Relaxed surfaces of OsAu4Pd11Sn16 (C2/m)

Miller indices refer to the conventional cell with roughly a = 14.3 Å, b = 8.3 Å, c = 11.1 Å, beta = 90.1°. A slab's termination, or an adsorbate's site, needn't be the most stable one. Unless it was free, the lattice is the bulk crystal's, which may come from another functional.

A (110) slab with H added as an adsorbate (8 Au, 1 H, 2 Os, 22 Pd and 32 Sn atoms), relaxed in r2SCAN with the first 48 atoms held:
65
Lattice="8.2951 0 0 0.0242 11.0885 0 0 0 27.6205" pbc="T T F"
Sn 0.052 1.511 6.075
Sn 4.091 1.611 6.09
Sn 8.298 6.877 6.239
Sn 4.157 7.097 6.233
Au 6.153 0.012 7.093
Pd 2.127 0.061 7.151
Pd 2.148 5.577 7.207
Pd 6.155 5.577 7.197
Pd 1.987 8.343 7.245
Pd 2.043 2.814 7.301
Pd 6.25 2.762 7.27
Pd 6.324 8.359 7.266
Sn 4.165 4.153 8.337
Sn 8.281 4.255 8.257
Sn 4.114 9.649 8.264
Sn 0.063 9.881 8.326
Sn 2.03 1.333 9.52
Sn 2.15 6.896 9.521
Sn 6.16 6.898 9.511
Sn 6.278 1.387 9.586
Pd 4.149 2.761 10.718
Au 8.279 8.257 10.733
Os 0 0 10.753
Au 4.148 0 10.753
Au 0.041 2.831 10.773
Pd 0.012 5.544 10.753
Pd 4.16 5.544 10.753
Pd 4.171 8.327 10.788
Sn 2.041 9.701 11.92
Sn 2.16 4.19 11.995
Sn 6.169 4.193 11.985
Sn 6.289 9.755 11.986
Sn 8.243 1.338 13.125
Sn 4.15 6.913 13.141
Sn 4.204 1.497 13.18
Sn 0.015 6.9 13.218
Au 2.073 0.005 14.346
Pd 6.22 0.005 14.346
Pd 2.085 5.549 14.346
Pd 6.232 5.549 14.346
Pd 2.123 8.332 14.333
Pd 6.189 8.305 14.317
Pd 2.046 2.766 14.359
Pd 6.276 2.792 14.374
Sn 4.154 4.197 15.473
Sn 8.26 9.601 15.512
Sn 0.019 4.184 15.55
Sn 4.221 9.76 15.566
Sn 6.154 1.385 16.736
Sn 6.321 6.934 16.74
Sn 2.037 6.968 16.73
Sn 2.17 1.456 16.823
Pd 8.277 2.819 17.826
Pd 4.148 5.503 17.804
Pd 0.056 5.594 17.841
Au 0.007 0.094 17.857
Au 4.192 8.227 17.929
Pd 0.028 8.398 17.945
Au 4.221 2.783 18.13
Os 4.186 11.086 18.062
Sn 2.023 4.24 18.968
Sn 6.32 4.355 18.979
Sn 2.128 9.781 18.954
Sn 6.239 9.78 18.992
H 4.233 0.925 19.434

A (110) slab with H added as an adsorbate (8 Au, 1 H, 2 Os, 22 Pd and 32 Sn atoms), relaxed in r2SCAN with the first 48 atoms held:
65
Lattice="8.2951 0 0 0.0242 11.0885 0 0 0 27.6205" pbc="T T F"
Sn 0.052 1.511 6.075
Sn 4.091 1.611 6.09
Sn 8.298 6.877 6.239
Sn 4.157 7.097 6.233
Au 6.153 0.012 7.093
Pd 2.127 0.061 7.151
Pd 2.148 5.577 7.207
Pd 6.155 5.577 7.197
Pd 1.987 8.343 7.245
Pd 2.043 2.814 7.301
Pd 6.25 2.762 7.27
Pd 6.324 8.359 7.266
Sn 4.165 4.153 8.337
Sn 8.281 4.255 8.257
Sn 4.114 9.649 8.264
Sn 0.063 9.881 8.326
Sn 2.03 1.333 9.52
Sn 2.15 6.896 9.521
Sn 6.16 6.898 9.511
Sn 6.278 1.387 9.586
Pd 4.149 2.761 10.718
Au 8.279 8.257 10.733
Os 0 0 10.753
Au 4.148 0 10.753
Au 0.041 2.831 10.773
Pd 0.012 5.544 10.753
Pd 4.16 5.544 10.753
Pd 4.171 8.327 10.788
Sn 2.041 9.701 11.92
Sn 2.16 4.19 11.995
Sn 6.169 4.193 11.985
Sn 6.289 9.755 11.986
Sn 8.243 1.338 13.125
Sn 4.15 6.913 13.141
Sn 4.204 1.497 13.18
Sn 0.015 6.9 13.218
Au 2.073 0.005 14.346
Pd 6.22 0.005 14.346
Pd 2.085 5.549 14.346
Pd 6.232 5.549 14.346
Pd 2.123 8.332 14.333
Pd 6.189 8.305 14.317
Pd 2.046 2.766 14.359
Pd 6.276 2.792 14.374
Sn 4.154 4.197 15.473
Sn 8.26 9.601 15.512
Sn 0.019 4.184 15.55
Sn 4.221 9.76 15.566
Sn 6.169 1.407 16.734
Sn 2.043 6.942 16.725
Sn 6.3 6.922 16.735
Sn 2.149 1.459 16.812
Pd 8.286 2.829 17.818
Pd 4.151 5.487 17.808
Au 0.002 0.082 17.854
Au 4.176 8.207 17.947
Os 4.186 11.051 17.87
Pd 0.041 5.604 17.977
Pd 0.028 8.393 18.049
Au 4.199 2.716 18.136
Sn 2.054 4.196 18.98
Sn 6.279 4.267 18.976
Sn 6.197 9.84 18.993
Sn 2.159 9.853 18.975
H 0.056 6.968 19.064

A (110) slab with S added as an adsorbate (8 Au, 2 Os, 22 Pd, 1 S and 32 Sn atoms), relaxed in r2SCAN with the first 48 atoms held:
65
Lattice="8.2951 0 0 0.0242 11.0885 0 0 0 27.6205" pbc="T T F"
Sn 0.052 1.511 6.075
Sn 4.091 1.611 6.09
Sn 8.298 6.877 6.239
Sn 4.157 7.097 6.233
Au 6.153 0.012 7.093
Pd 2.127 0.061 7.151
Pd 2.148 5.577 7.207
Pd 6.155 5.577 7.197
Pd 1.987 8.343 7.245
Pd 2.043 2.814 7.301
Pd 6.25 2.762 7.27
Pd 6.324 8.359 7.266
Sn 4.165 4.153 8.337
Sn 8.281 4.255 8.257
Sn 4.114 9.649 8.264
Sn 0.063 9.881 8.326
Sn 2.03 1.333 9.52
Sn 2.15 6.896 9.521
Sn 6.16 6.898 9.511
Sn 6.278 1.387 9.586
Pd 4.149 2.761 10.718
Au 8.279 8.257 10.733
Os 0 0 10.753
Au 4.148 0 10.753
Au 0.041 2.831 10.773
Pd 0.012 5.544 10.753
Pd 4.16 5.544 10.753
Pd 4.171 8.327 10.788
Sn 2.041 9.701 11.92
Sn 2.16 4.19 11.995
Sn 6.169 4.193 11.985
Sn 6.289 9.755 11.986
Sn 8.243 1.338 13.125
Sn 4.15 6.913 13.141
Sn 4.204 1.497 13.18
Sn 0.015 6.9 13.218
Au 2.073 0.005 14.346
Pd 6.22 0.005 14.346
Pd 2.085 5.549 14.346
Pd 6.232 5.549 14.346
Pd 2.123 8.332 14.333
Pd 6.189 8.305 14.317
Pd 2.046 2.766 14.359
Pd 6.276 2.792 14.374
Sn 4.154 4.197 15.473
Sn 8.26 9.601 15.512
Sn 0.019 4.184 15.55
Sn 4.221 9.76 15.566
Sn 6.15 1.435 16.674
Sn 2.079 6.897 16.736
Sn 6.297 6.948 16.716
Sn 2.083 1.222 16.906
Pd 0.032 2.739 17.782
Pd 4.197 5.48 17.806
Pd 8.288 5.542 17.839
Pd 0.102 8.323 17.9
Au 4.109 2.733 17.989
Au 4.168 8.226 18.021
Os 4.259 11.012 17.956
Au 8.061 11.066 18.057
Sn 6.305 4.145 18.917
Sn 2.017 4.246 18.933
Sn 2.106 9.837 18.941
S 5.888 0.153 19.575
Sn 6.307 8.774 19.591

A (110) slab with S added as an adsorbate (8 Au, 2 Os, 22 Pd, 1 S and 32 Sn atoms), relaxed in r2SCAN with the first 48 atoms held:
65
Lattice="8.2951 0 0 0.0242 11.0885 0 0 0 27.6205" pbc="T T F"
Sn 0.052 1.511 6.075
Sn 4.091 1.611 6.09
Sn 8.298 6.877 6.239
Sn 4.157 7.097 6.233
Au 6.153 0.012 7.093
Pd 2.127 0.061 7.151
Pd 2.148 5.577 7.207
Pd 6.155 5.577 7.197
Pd 1.987 8.343 7.245
Pd 2.043 2.814 7.301
Pd 6.25 2.762 7.27
Pd 6.324 8.359 7.266
Sn 4.165 4.153 8.337
Sn 8.281 4.255 8.257
Sn 4.114 9.649 8.264
Sn 0.063 9.881 8.326
Sn 2.03 1.333 9.52
Sn 2.15 6.896 9.521
Sn 6.16 6.898 9.511
Sn 6.278 1.387 9.586
Pd 4.149 2.761 10.718
Au 8.279 8.257 10.733
Os 0 0 10.753
Au 4.148 0 10.753
Au 0.041 2.831 10.773
Pd 0.012 5.544 10.753
Pd 4.16 5.544 10.753
Pd 4.171 8.327 10.788
Sn 2.041 9.701 11.92
Sn 2.16 4.19 11.995
Sn 6.169 4.193 11.985
Sn 6.289 9.755 11.986
Sn 8.243 1.338 13.125
Sn 4.15 6.913 13.141
Sn 4.204 1.497 13.18
Sn 0.015 6.9 13.218
Au 2.073 0.005 14.346
Pd 6.22 0.005 14.346
Pd 2.085 5.549 14.346
Pd 6.232 5.549 14.346
Pd 2.123 8.332 14.333
Pd 6.189 8.305 14.317
Pd 2.046 2.766 14.359
Pd 6.276 2.792 14.374
Sn 4.154 4.197 15.473
Sn 8.26 9.601 15.512
Sn 0.019 4.184 15.55
Sn 4.221 9.76 15.566
Sn 6.193 1.184 16.745
Sn 6.335 6.836 16.745
Sn 2.073 7.034 16.709
Sn 2.16 1.463 16.781
Pd 8.173 2.778 17.846
Pd 4.039 5.551 17.844
Au 0.131 0.038 17.905
Au 4.436 2.869 17.882
Pd 0.211 5.55 17.858
Au 4.317 8.277 17.901
Pd 8.247 8.356 17.902
Os 4.047 0.025 18.229
Sn 2.053 3.906 19
Sn 6.351 4.53 19.008
Sn 2.114 9.495 19.051
Sn 6.265 9.863 19.056
S 3.656 1.504 19.869

A (110) slab (8 Au, 2 Os, 22 Pd and 32 Sn atoms), relaxed in r2SCAN with the first 48 atoms held:
64
Lattice="8.2951 0 0 0.0242 11.0885 0 0 0 27.6205" pbc="T T F"
Sn 0.052 1.511 6.075
Sn 4.091 1.611 6.09
Sn 8.298 6.877 6.239
Sn 4.157 7.097 6.233
Au 6.153 0.012 7.093
Pd 2.127 0.061 7.151
Pd 2.148 5.577 7.207
Pd 6.155 5.577 7.197
Pd 1.987 8.343 7.245
Pd 2.043 2.814 7.301
Pd 6.25 2.762 7.27
Pd 6.324 8.359 7.266
Sn 4.165 4.153 8.337
Sn 8.281 4.255 8.257
Sn 4.114 9.649 8.264
Sn 0.063 9.881 8.326
Sn 2.03 1.333 9.52
Sn 2.15 6.896 9.521
Sn 6.16 6.898 9.511
Sn 6.278 1.387 9.586
Pd 4.149 2.761 10.718
Au 8.279 8.257 10.733
Os 0 0 10.753
Au 4.148 0 10.753
Au 0.041 2.831 10.773
Pd 0.012 5.544 10.753
Pd 4.16 5.544 10.753
Pd 4.171 8.327 10.788
Sn 2.041 9.701 11.92
Sn 2.16 4.19 11.995
Sn 6.169 4.193 11.985
Sn 6.289 9.755 11.986
Sn 8.243 1.338 13.125
Sn 4.15 6.913 13.141
Sn 4.204 1.497 13.18
Sn 0.015 6.9 13.218
Au 2.073 0.005 14.346
Pd 6.22 0.005 14.346
Pd 2.085 5.549 14.346
Pd 6.232 5.549 14.346
Pd 2.123 8.332 14.333
Pd 6.189 8.305 14.317
Pd 2.046 2.766 14.359
Pd 6.276 2.792 14.374
Sn 4.154 4.197 15.473
Sn 8.26 9.601 15.512
Sn 0.019 4.184 15.55
Sn 4.221 9.76 15.566
Sn 6.178 1.396 16.74
Sn 2.03 6.966 16.741
Sn 2.147 1.461 16.824
Sn 6.322 6.932 16.75
Pd 8.277 2.821 17.828
Pd 4.143 5.496 17.796
Au 0.009 0.092 17.881
Pd 0.053 5.585 17.856
Au 4.19 8.208 17.935
Pd 0.023 8.406 17.949
Os 4.184 11.048 17.865
Au 4.215 2.734 18.102
Sn 2.043 4.208 18.96
Sn 6.294 4.317 18.965
Sn 2.155 9.819 18.965
Sn 6.207 9.828 18.993

A (110) slab (8 Au, 2 Os, 22 Pd and 32 Sn atoms), relaxed in HSE06+D4 with the first 48 atoms held:
64
Lattice="8.2951 0 0 0.0242 11.0885 0 0 0 27.6205" pbc="T T F"
Sn 0.052 1.511 6.075
Sn 4.091 1.611 6.09
Sn 8.298 6.877 6.239
Sn 4.157 7.097 6.233
Au 6.153 0.012 7.093
Pd 2.127 0.061 7.151
Pd 2.148 5.577 7.207
Pd 6.155 5.577 7.197
Pd 1.987 8.343 7.245
Pd 2.043 2.814 7.301
Pd 6.25 2.762 7.27
Pd 6.324 8.359 7.266
Sn 4.165 4.153 8.337
Sn 8.281 4.255 8.257
Sn 4.114 9.649 8.264
Sn 0.063 9.881 8.326
Sn 2.03 1.333 9.52
Sn 2.15 6.896 9.521
Sn 6.16 6.898 9.511
Sn 6.278 1.387 9.586
Pd 4.149 2.761 10.718
Au 8.279 8.257 10.733
Os 0 0 10.753
Au 4.148 0 10.753
Au 0.041 2.831 10.773
Pd 0.012 5.544 10.753
Pd 4.16 5.544 10.753
Pd 4.171 8.327 10.788
Sn 2.041 9.701 11.92
Sn 2.16 4.19 11.995
Sn 6.169 4.193 11.985
Sn 6.289 9.755 11.986
Sn 8.243 1.338 13.125
Sn 4.15 6.913 13.141
Sn 4.204 1.497 13.18
Sn 0.015 6.9 13.218
Au 2.073 0.005 14.346
Pd 6.22 0.005 14.346
Pd 2.085 5.549 14.346
Pd 6.232 5.549 14.346
Pd 2.123 8.332 14.333
Pd 6.189 8.305 14.317
Pd 2.046 2.766 14.359
Pd 6.276 2.792 14.374
Sn 4.154 4.197 15.473
Sn 8.26 9.601 15.512
Sn 0.019 4.184 15.55
Sn 4.221 9.76 15.566
Sn 6.168 1.424 16.697
Sn 2.021 6.996 16.7
Sn 6.341 6.958 16.707
Sn 2.17 1.505 16.779
Pd 4.142 5.523 17.731
Au 0.024 0.125 17.78
Pd 8.272 2.825 17.787
Pd 0.062 5.617 17.811
Os 4.181 11.068 17.803
Au 4.204 8.203 17.904
Pd 0.024 8.428 17.934
Au 4.23 2.75 18.079
Sn 2.044 4.217 18.808
Sn 6.303 4.35 18.816
Sn 2.156 9.835 18.795
Sn 6.216 9.869 18.833

A (110) slab with S added as an adsorbate (8 Au, 2 Os, 22 Pd, 1 S and 32 Sn atoms), relaxed in HSE06+D4 with the first 48 atoms held:
65
Lattice="8.2951 0 0 0.0242 11.0885 0 0 0 27.6205" pbc="T T F"
Sn 0.052 1.511 6.075
Sn 4.091 1.611 6.09
Sn 8.298 6.877 6.239
Sn 4.157 7.097 6.233
Au 6.153 0.012 7.093
Pd 2.127 0.061 7.151
Pd 2.148 5.577 7.207
Pd 6.155 5.577 7.197
Pd 1.987 8.343 7.245
Pd 2.043 2.814 7.301
Pd 6.25 2.762 7.27
Pd 6.324 8.359 7.266
Sn 4.165 4.153 8.337
Sn 8.281 4.255 8.257
Sn 4.114 9.649 8.264
Sn 0.063 9.881 8.326
Sn 2.03 1.333 9.52
Sn 2.15 6.896 9.521
Sn 6.16 6.898 9.511
Sn 6.278 1.387 9.586
Pd 4.149 2.761 10.718
Au 8.279 8.257 10.733
Os 0 0 10.753
Au 4.148 0 10.753
Au 0.041 2.831 10.773
Pd 0.012 5.544 10.753
Pd 4.16 5.544 10.753
Pd 4.171 8.327 10.788
Sn 2.041 9.701 11.92
Sn 2.16 4.19 11.995
Sn 6.169 4.193 11.985
Sn 6.289 9.755 11.986
Sn 8.243 1.338 13.125
Sn 4.15 6.913 13.141
Sn 4.204 1.497 13.18
Sn 0.015 6.9 13.218
Au 2.073 0.005 14.346
Pd 6.22 0.005 14.346
Pd 2.085 5.549 14.346
Pd 6.232 5.549 14.346
Pd 2.123 8.332 14.333
Pd 6.189 8.305 14.317
Pd 2.046 2.766 14.359
Pd 6.276 2.792 14.374
Sn 4.154 4.197 15.473
Sn 8.26 9.601 15.512
Sn 0.019 4.184 15.55
Sn 4.221 9.76 15.566
Sn 6.108 1.433 16.627
Sn 2.029 6.9 16.689
Sn 6.275 6.952 16.674
Sn 2.057 1.262 16.84
Pd 8.284 2.717 17.729
Pd 4.158 5.493 17.761
Pd 8.258 5.553 17.805
Au 4.089 2.734 17.936
Pd 0.069 8.319 17.868
Os 4.218 11.029 17.889
Au 4.119 8.215 17.961
Au 7.985 11.056 17.991
Sn 1.98 4.23 18.799
Sn 6.271 4.164 18.785
Sn 2.064 9.854 18.762
S 5.843 0.193 19.494
Sn 6.248 8.83 19.507
